Relaxed crystal structures

CsAu2GaAl (P4/nmm), relaxed in r2SCAN:
{"group": "P4/nmm", "origin": 2, "cell": {"a": 4.739, "c": 13.413}, "sites": [["Cs", "2c", 0.25, 0.25, 0.2467], ["Ga", "2a", 0.75, 0.25, 0], ["Au", "2c", 0.25, 0.25, 0.5688], ["Al", "2b", 0.75, 0.25, 0.5], ["Au", "2c", 0.25, 0.25, 0.9321]]}

LiBaAuSb2 (P4/nmm), relaxed in PBE:
{"group": "P4/nmm", "origin": 2, "cell": {"a": 4.856, "c": 11.292}, "sites": [["Ba", "2c", 0.25, 0.25, 0.2414], ["Au", "2a", 0.75, 0.25, 0], ["Li", "2c", 0.25, 0.25, 0.6261], ["Sb", "2b", 0.75, 0.25, 0.5], ["Sb", "2c", 0.25, 0.25, 0.8688]]}

LiBaAuSb2 (P4/nmm), relaxed in r2SCAN:
{"group": "P4/nmm", "origin": 2, "cell": {"a": 4.796, "c": 11.75}, "sites": [["Ba", "2c", 0.25, 0.25, 0.2447], ["Li", "2a", 0.75, 0.25, 0], ["Au", "2c", 0.25, 0.25, 0.6354], ["Sb", "2b", 0.75, 0.25, 0.5], ["Sb", "2c", 0.25, 0.25, 0.867]]}

LiBaAuSbAs (P4/nmm), relaxed in r2SCAN:
{"group": "P4/nmm", "origin": 2, "cell": {"a": 4.656, "c": 11.355}, "sites": [["Ba", "2c", 0.25, 0.25, 0.2261], ["Li", "2a", 0.75, 0.25, 0], ["Au", "2c", 0.25, 0.25, 0.6519], ["Sb", "2b", 0.75, 0.25, 0.5], ["As", "2c", 0.25, 0.25, 0.877]]}

LiBaAuBiAs (P4/nmm), relaxed in r2SCAN:
{"group": "P4/nmm", "origin": 2, "cell": {"a": 4.689, "c": 11.669}, "sites": [["Ba", "2c", 0.25, 0.25, 0.2201], ["Li", "2a", 0.75, 0.25, 0], ["Au", "2c", 0.25, 0.25, 0.6653], ["Bi", "2b", 0.75, 0.25, 0.5], ["As", "2c", 0.25, 0.25, 0.882]]}

LiSrAuBiAs (P4/nmm), relaxed in PBE:
{"group": "P4/nmm", "origin": 2, "cell": {"a": 4.575, "c": 11.952}, "sites": [["Sr", "2c", 0.25, 0.25, 0.2194], ["Li", "2a", 0.75, 0.25, 0], ["Au", "2c", 0.25, 0.25, 0.6712], ["Bi", "2b", 0.75, 0.25, 0.5], ["As", "2c", 0.25, 0.25, 0.8819]]}

LiBaAuBiP (P4/nmm), relaxed in PBE:
{"group": "P4/nmm", "origin": 2, "cell": {"a": 4.665, "c": 11.495}, "sites": [["Ba", "2c", 0.25, 0.25, 0.2108], ["Li", "2a", 0.75, 0.25, 0], ["Au", "2c", 0.25, 0.25, 0.6761], ["Bi", "2b", 0.75, 0.25, 0.5], ["P", "2c", 0.25, 0.25, 0.8873]]}

LiBaAuBiP (P4/nmm), relaxed in r2SCAN:
{"group": "P4/nmm", "origin": 2, "cell": {"a": 4.657, "c": 11.382}, "sites": [["Ba", "2c", 0.25, 0.25, 0.2126], ["Li", "2a", 0.75, 0.25, 0], ["Au", "2c", 0.25, 0.25, 0.6732], ["Bi", "2b", 0.75, 0.25, 0.5], ["P", "2c", 0.25, 0.25, 0.8851]]}

LiSrAuSbAs (P4/nmm), relaxed in PBE:
{"group": "P4/nmm", "origin": 2, "cell": {"a": 4.511, "c": 11.733}, "sites": [["Sr", "2c", 0.25, 0.25, 0.2253], ["Li", "2a", 0.75, 0.25, 0], ["Au", "2c", 0.25, 0.25, 0.6611], ["Sb", "2b", 0.75, 0.25, 0.5], ["As", "2c", 0.25, 0.25, 0.8769]]}

LiBaAuSnAs (P4/nmm), relaxed in PBE:
{"group": "P4/nmm", "origin": 2, "cell": {"a": 4.609, "c": 11.602}, "sites": [["Ba", "2c", 0.25, 0.25, 0.2229], ["Li", "2a", 0.75, 0.25, 0], ["Au", "2c", 0.25, 0.25, 0.6516], ["Sn", "2b", 0.75, 0.25, 0.5], ["As", "2c", 0.25, 0.25, 0.8773]]}

LiSrAuSnP (P4/nmm), relaxed in r2SCAN:
{"group": "P4/nmm", "origin": 2, "cell": {"a": 4.37, "c": 11.463}, "sites": [["Sr", "2c", 0.25, 0.25, 0.2174], ["Li", "2a", 0.75, 0.25, 0], ["Au", "2c", 0.25, 0.25, 0.6626], ["Sn", "2b", 0.75, 0.25, 0.5], ["P", "2c", 0.25, 0.25, 0.8756]]}

LiSrAuSnP (P4/nmm), relaxed in r2SCAN:
{"group": "P4/nmm", "origin": 2, "cell": {"a": 4.537, "c": 10.816}, "sites": [["Sr", "2c", 0.25, 0.25, 0.2351], ["Li", "2a", 0.75, 0.25, 0], ["Sn", "2c", 0.25, 0.25, 0.6396], ["Au", "2b", 0.75, 0.25, 0.5], ["P", "2c", 0.25, 0.25, 0.8779]]}

LiSrAuSnP (P3m1), relaxed in r2SCAN:
{"group": "P3m1", "cell": {"a": 4.266, "c": 7.794}, "sites": [["Sr", "1a", 0, 0, 0], ["P", "1b", "1/3", "2/3", 0.2155], ["Au", "1b", "1/3", "2/3", 0.5211], ["Li", "1c", "2/3", "1/3", 0.3075], ["Sn", "1c", "2/3", "1/3", 0.6816]]}
